Relaxed structures from a DFT study of Y on Hf's site in a stack of monoclinic HfO2(001) between Ti3AlC(001) electrodes

They can include metastable forms and reference structures, such as a clean host or a free molecule. Learned potentials proposed many of the starting structures, and made any amorphous part.

A periodic cell (Al24C16Hf59O120Ti56Y, net moment 0.3 μB), relaxed in r2SCAN:
276
Lattice="11.465 0 0 0.1213 11.555 0 -0.1703 -0.0264 27.0617" pbc="T T T"
Al 5.275 0.05 0.006
Ti 2.607 6.085 0.037
Al 8.381 8.85 0.017
Al 11.011 0.048 0.054
Al 8.293 3.109 0.218
Al 5.445 5.807 0.213
Al 2.549 8.824 0.169
Ti 1.08 1.598 1.821
Ti 3.913 1.594 1.847
Ti 6.879 10.237 1.826
C 2.468 0.136 1.941
Ti 1.119 4.442 1.873
Ti 9.73 7.331 1.929
C 8.213 0.124 2.014
Ti 6.758 1.541 2.006
Ti 9.675 1.56 2.048
C 11.115 3.014 2.037
Ti 3.932 4.424 2.027
Ti 1.079 7.294 2.039
Ti 6.912 7.384 1.984
C 5.438 8.781 1.986
C 11.176 8.787 2.01
Ti 9.724 10.211 1.975
Ti 4.047 10.257 1.999
C 5.381 3.015 2.084
Ti 9.744 4.502 2.123
C 2.545 5.898 2.104
C 8.287 5.903 2.075
Ti 4.013 7.322 2.124
Ti 1.139 10.248 2.066
Ti 6.834 4.471 2.227
Ti 2.542 0.236 4.043
Ti 8.125 0.044 4.088
Al 5.343 0.123 4.101
Al 11.084 0.146 4.072
Al 2.517 3.012 4.117
Al 8.258 2.998 4.148
Ti 11.237 3.067 4.128
Ti 11.096 8.707 4.109
Al 2.585 8.778 4.098
Al 8.304 8.786 4.113
Ti 5.537 8.869 4.094
Ti 5.29 2.928 4.169
Ti 2.467 5.793 4.176
Al 5.412 5.911 4.175
Al 11.152 5.902 4.167
Ti 8.347 5.999 4.208
Ti 1.157 10.232 6.017
C 2.486 0.129 6.124
Ti 9.674 1.557 6.107
Ti 9.722 10.197 6.145
C 8.219 0.12 6.164
Ti 1.11 1.614 6.248
C 11.111 3.017 6.218
Ti 6.853 4.445 6.186
Ti 3.993 7.357 6.161
C 5.447 8.792 6.175
C 11.17 8.791 6.22
Ti 4.077 10.288 6.195
Ti 6.739 1.493 6.27
C 5.4 3.005 6.271
Ti 3.933 4.428 6.279
Ti 9.746 4.506 6.252
C 2.549 5.909 6.28
Ti 1.078 7.307 6.29
Ti 6.909 7.385 6.3
Ti 3.933 1.566 6.366
C 8.276 5.912 6.379
Ti 9.713 7.367 6.417
Ti 6.897 10.225 6.351
Ti 1.113 4.448 6.46
Al 11.063 0.054 8.007
Al 8.271 2.932 8.048
Al 2.569 8.903 8.042
Al 5.419 5.882 8.12
Ti 2.327 0.03 8.222
Al 5.334 0.082 8.343
Ti 8.329 0.192 8.258
Ti 11.087 2.764 8.34
Al 2.589 3.052 8.302
Al 11.106 5.891 8.264
Ti 5.39 8.635 8.26
Ti 5.334 3.212 8.354
Ti 2.662 6.169 8.424
Al 8.41 8.974 8.393
Ti 11.314 8.989 8.356
Ti 8.289 5.505 8.546
O 2.574 0.78 9.918
O 3.598 3.223 9.908
O 10.324 5.867 9.96
O 8.042 1.038 10.101
O 5.75 8.288 10.131
O 0.172 2.472 10.217
O 11.283 8.607 10.286
O 5.319 11.478 10.318
O 2.573 6.698 10.452
O 7.596 4.859 10.551
Hf 6.395 6.446 10.898
Hf 1.812 8.488 10.91
Hf 4.042 1.541 11.039
Hf 10.91 4.139 10.965
Hf 7.744 2.879 11.131
Hf 8.714 11.018 11.097
Y 0.803 0.532 11.163
Hf 3.19 4.914 11.226
Hf 10.135 7.368 11.378
Hf 5.417 9.765 11.404
O 5.804 2.544 11.49
O 8.112 7.288 11.618
O 1.206 4.677 11.707
O 3.481 9.394 11.672
O 10.272 0.014 11.809
O 5.079 5.368 12.093
O 9.602 3.099 12.168
O 7.342 10.035 12.271
O 0.559 7.563 12.405
O 2.795 0.731 12.458
O 1.252 10.073 12.533
O 8.028 0.949 12.645
O 3.508 3.166 12.552
O 10.375 5.585 12.599
O 5.827 7.836 12.645
O 9.71 8.674 12.984
O 0.439 1.652 13.105
O 7.364 3.841 13.084
O 2.858 6.037 13.139
O 5.1 10.778 13.211
Hf 9.949 1.203 13.528
Hf 5.387 3.534 13.456
Hf 7.707 8.18 13.513
Hf 0.855 5.808 13.564
Hf 3.062 10.445 13.551
Hf 9.072 4.532 13.907
Hf 4.523 6.836 13.928
Hf 11.467 9.15 13.93
Hf 2.191 2.188 13.965
Hf 6.879 11.497 13.963
O 5.767 1.711 14.248
O 1.28 3.99 14.341
O 8.197 6.37 14.28
O 3.559 8.6 14.3
O 10.572 10.981 14.373
O 5.446 5.145 14.839
O 9.979 2.862 14.869
O 7.784 9.787 14.896
O 3.082 0.493 14.993
O 0.902 7.446 14.956
O 8.457 0.784 15.198
O 3.884 3.105 15.176
O 10.802 5.406 15.19
O 6.248 7.731 15.208
O 1.651 10.015 15.203
O 8.058 4.253 15.737
O 10.358 8.811 15.726
O 1.149 1.898 15.807
O 3.562 6.557 15.824
O 5.903 11.212 15.832
Hf 4.759 1.417 16.143
Hf 0.223 3.717 16.143
Hf 7.132 6.049 16.138
Hf 9.475 10.648 16.143
Hf 2.571 8.326 16.168
Hf 8.525 2.429 16.535
Hf 1.628 0.087 16.605
Hf 3.962 4.709 16.555
Hf 10.875 7.031 16.57
Hf 6.308 9.356 16.572
O 6.509 2.169 16.889
O 1.955 4.466 16.916
O 4.299 9.103 16.915
O 8.862 6.705 16.971
O 11.207 11.307 16.974
O 10.408 2.691 17.489
O 5.861 5.019 17.515
O 8.207 9.627 17.54
O 3.532 0.383 17.571
O 1.305 7.307 17.554
O 8.808 0.547 17.785
O 4.238 2.841 17.781
O 11.16 5.165 17.815
O 6.599 7.479 17.815
O 2.045 9.769 17.851
O 1.256 1.089 18.435
O 8.152 3.479 18.363
O 10.504 8.091 18.386
O 5.941 10.321 18.441
O 3.611 5.673 18.456
Hf 6.148 3.145 18.733
Hf 10.703 0.819 18.756
Hf 1.598 5.437 18.777
Hf 8.493 7.772 18.789
Hf 3.94 10.065 18.799
Hf 3 1.803 19.197
Hf 9.873 4.167 19.168
Hf 5.341 6.457 19.197
Hf 0.765 8.743 19.215
Hf 7.681 11.072 19.184
O 6.618 1.329 19.528
O 1.992 3.568 19.514
O 4.337 8.22 19.548
O 11.349 10.575 19.629
O 9.046 6.018 19.683
O 10.759 2.49 20.056
O 3.892 0.124 20.167
O 6.271 4.766 20.169
O 1.665 7.07 20.151
O 8.576 9.396 20.17
O 9.247 0.397 20.375
O 4.683 2.732 20.352
O 7.014 7.345 20.422
O 0.132 5.018 20.457
O 2.457 9.634 20.55
O 8.785 3.841 20.962
O 11.142 8.407 21.028
O 6.644 10.799 21.021
O 1.965 1.477 21.096
O 4.364 6.169 21.072
Hf 5.529 1.003 21.34
Hf 0.999 3.298 21.35
Hf 7.917 5.649 21.445
Hf 3.399 7.936 21.444
Hf 10.289 10.279 21.411
Hf 9.238 2.038 21.726
Hf 4.851 4.318 21.799
Hf 0.23 6.631 21.83
Hf 7.101 8.988 21.835
Hf 2.467 11.216 21.931
O 2.798 3.951 22.118
O 7.277 1.635 22.226
O 5.087 8.733 22.213
O 0.51 10.893 22.391
O 11.13 2.274 22.522
O 9.726 5.954 22.515
O 2.101 6.855 22.681
O 4.239 0.03 22.792
O 6.679 4.629 22.842
O 9.061 9.218 22.773
O 9.556 0.222 22.948
O 5.027 2.45 22.893
O 7.422 7.189 22.975
O 0.536 4.723 23.138
O 2.841 9.338 23.297
O 8.856 3.136 23.581
O 11.319 7.755 23.619
O 4.43 5.308 23.673
O 6.777 10.072 23.681
O 1.937 0.702 23.89
Hf 2.48 4.881 23.928
Hf -0.069 0.843 23.979
Hf 6.969 2.542 24.081
Hf 9.308 7.379 24.057
Hf 4.796 9.786 24.116
Hf 3.77 1.588 24.325
Hf 10.301 4.296 24.285
Hf 6.132 6.172 24.433
Hf 8.639 10.669 24.378
Hf 1.609 8.146 24.502
O 5.332 7.977 24.873
O 7.611 0.814 24.959
O 2.647 3.207 25.021
O 8.17 5.97 25.018
O 11.134 2.6 25.058
O 2.247 6.401 25.179
O 5.348 2.385 25.306
O 10.553 11.244 25.323
O 9.051 8.861 25.421
O 4.303 11.46 25.415
Al 2.411 3.046 26.943
Al 10.893 5.828 26.946
Ti 5.175 8.501 26.904
Ti 2.53 11.445 26.914
Ti 7.92 0.386 26.98
Ti 10.876 3.03 26.957
Ti 7.991 5.698 26.981
Ti 11.031 8.74 26.97
Ti 5.457 3.112 27.056
